Relaxed surfaces of FeCo7 (Im-3m)

Miller indices refer to the conventional cell with roughly a = 5.7 Å. A slab's termination, or an adsorbate's site, needn't be the most stable one. Unless it was free, the lattice is the bulk crystal's, which may come from another functional.

A (110) slab (21 Co and 3 Fe atoms, net moment 49 μB), relaxed in r2SCAN with the first 8 atoms held:
24
Lattice="4.8625 0 0 -1.6208 4.5844 0 0 0 24.0656" pbc="T T F"
Co 0.81 1.146 11.04
Co 3.242 1.146 11.04
Co 0 3.438 11.04
Co 2.431 3.438 11.04
Fe 0 0 13.025
Co 2.431 0 13.025
Co -0.81 2.292 13.025
Co 1.621 2.292 13.025
Co 0.816 1.154 7.087
Co 3.232 1.153 7.144
Co 0.009 3.432 7.144
Co 2.426 3.431 7.087
Co 0 0 9.001
Fe 1.621 2.292 9.01
Co 2.431 0 9.071
Co -0.81 2.292 9.071
Co 3.244 1.144 15.003
Co 0.82 1.16 15.042
Co -0.002 3.44 15.003
Co 2.422 3.425 15.042
Co 2.431 0 16.904
Co -0.81 2.292 16.904
Co 0 0 16.964
Fe 1.621 2.292 17.084

A (211) slab (35 Co and 5 Fe atoms, net moment 82.1 μB), relaxed in r2SCAN with the first 16 atoms held:
40
Lattice="4.8625 0 0 0 7.9405 0 0 0 24.455" pbc="T T F"
Co 0 0 10.508
Co 2.431 0 10.508
Fe 0 3.97 10.508
Co 2.431 3.97 10.508
Co 0.81 1.985 11.654
Co 3.242 1.985 11.654
Co 0.81 5.955 11.654
Co 3.242 5.955 11.654
Fe 1.621 0 12.801
Co 4.052 0 12.801
Co 1.621 3.97 12.801
Co 4.052 3.97 12.801
Co 0 1.985 13.947
Co 2.431 1.985 13.947
Co 0 5.955 13.947
Co 2.431 5.955 13.947
Co 2.369 2.022 7.179
Co 4.796 1.982 7.232
Co 2.369 5.919 7.179
Co 4.796 5.958 7.232
Fe 3.245 0 8.13
Co 0.819 0 8.178
Co 0.8 3.97 8.198
Co 3.247 3.97 8.157
Co 1.599 1.981 9.366
Co 4.019 1.983 9.394
Co 1.599 5.96 9.366
Co 4.019 5.958 9.394
Co 3.284 0 15.042
Co 0.832 3.97 15.05
Co 0.833 0 15.11
Fe 3.257 3.97 15.118
Co 1.614 2.004 16.307
Co 4.057 1.955 16.28
Co 1.614 5.936 16.307
Co 4.057 5.985 16.28
Co 2.53 0 17.182
Co 0.035 3.97 17.204
Co 2.474 3.97 17.287
Fe 0.11 0 17.362

A (321) slab (49 Co and 7 Fe atoms, net moment 114.7 μB), relaxed in r2SCAN with the first 20 atoms held:
56
Lattice="4.8625 0 0 -1.6208 12.1293 0 0 0 24.6443" pbc="T T F"
Fe 0 2.599 10.822
Co 2.431 2.599 10.822
Co -0.81 8.664 10.822
Co 1.621 8.664 10.822
Co 0.81 0.433 11.572
Co 3.242 0.433 11.572
Co 0 6.498 11.572
Co 2.431 6.498 11.572
Co 0.81 4.332 12.322
Co 3.242 4.332 12.322
Fe 0 10.397 12.322
Co 2.431 10.397 12.322
Co 1.621 2.166 13.072
Co 4.052 2.166 13.072
Co 0.81 8.231 13.072
Co 3.242 8.231 13.072
Co 0 0 13.823
Co 2.431 0 13.823
Co -0.81 6.065 13.823
Fe 1.621 6.065 13.823
Co -0.06 1.25 7.216
Co 2.383 1.297 7.207
Fe 1.569 11.256 7.778
Co 2.389 5.15 7.919
Co -0.853 11.277 7.919
Co -0.047 5.182 7.979
Co 0.79 3.04 8.542
Co 3.241 3.05 8.521
Co -0.008 9.118 8.617
Co 2.424 9.135 8.646
Fe 3.285 6.946 9.215
Co 1.58 0.874 9.332
Co 4.001 0.857 9.341
Co 0.857 6.966 9.272
Co 1.603 4.773 10.068
Co 4.03 4.764 10.102
Co 0.803 10.83 10.059
Co 3.227 10.823 10.087
Co 1.656 9.971 14.527
Co 0.018 3.917 14.605
Co 2.449 3.899 14.555
Co -0.794 9.96 14.591
Co 0.845 1.721 15.275
Fe 3.273 1.732 15.353
Co -0.022 7.774 15.374
Co 2.419 7.793 15.376
Co 0.81 5.639 16.042
Co 3.225 5.637 16.003
Co 2.434 11.653 16.103
Co -0.005 11.696 16.15
Co 0.898 9.552 16.626
Co 1.644 3.435 16.729
Co 4.066 3.476 16.785
Fe 3.337 9.528 16.801
Co 0.041 1.324 17.386
Co 2.482 1.332 17.485

A (100) slab (28 Co and 4 Fe atoms, net moment 66 μB), relaxed in r2SCAN with the first 16 atoms held:
32
Lattice="5.6148 0 0 0 5.6148 0 0 0 23.9659" pbc="T T F"
Co 1.404 1.404 9.877
Co 4.211 1.404 9.877
Co 1.404 4.211 9.877
Co 4.211 4.211 9.877
Fe 0 0 11.281
Co 2.807 0 11.281
Co 0 2.807 11.281
Co 2.807 2.807 11.281
Co 1.404 1.404 12.685
Co 4.211 1.404 12.685
Co 1.404 4.211 12.685
Co 4.211 4.211 12.685
Co 0 0 14.088
Co 2.807 0 14.088
Co 0 2.807 14.088
Fe 2.807 2.807 14.088
Co 1.42 1.42 7.143
Co 4.195 1.42 7.143
Co 1.42 4.195 7.143
Co 4.195 4.195 7.143
Co 0 0 8.415
Co 2.807 0 8.395
Co 0 2.807 8.395
Fe 2.807 2.807 8.429
Co 1.396 1.396 15.55
Co 4.219 1.396 15.55
Co 1.396 4.219 15.55
Co 4.219 4.219 15.55
Co 2.807 0 16.812
Co 0 2.807 16.812
Co 2.807 2.807 16.806
Fe 0 0 16.885
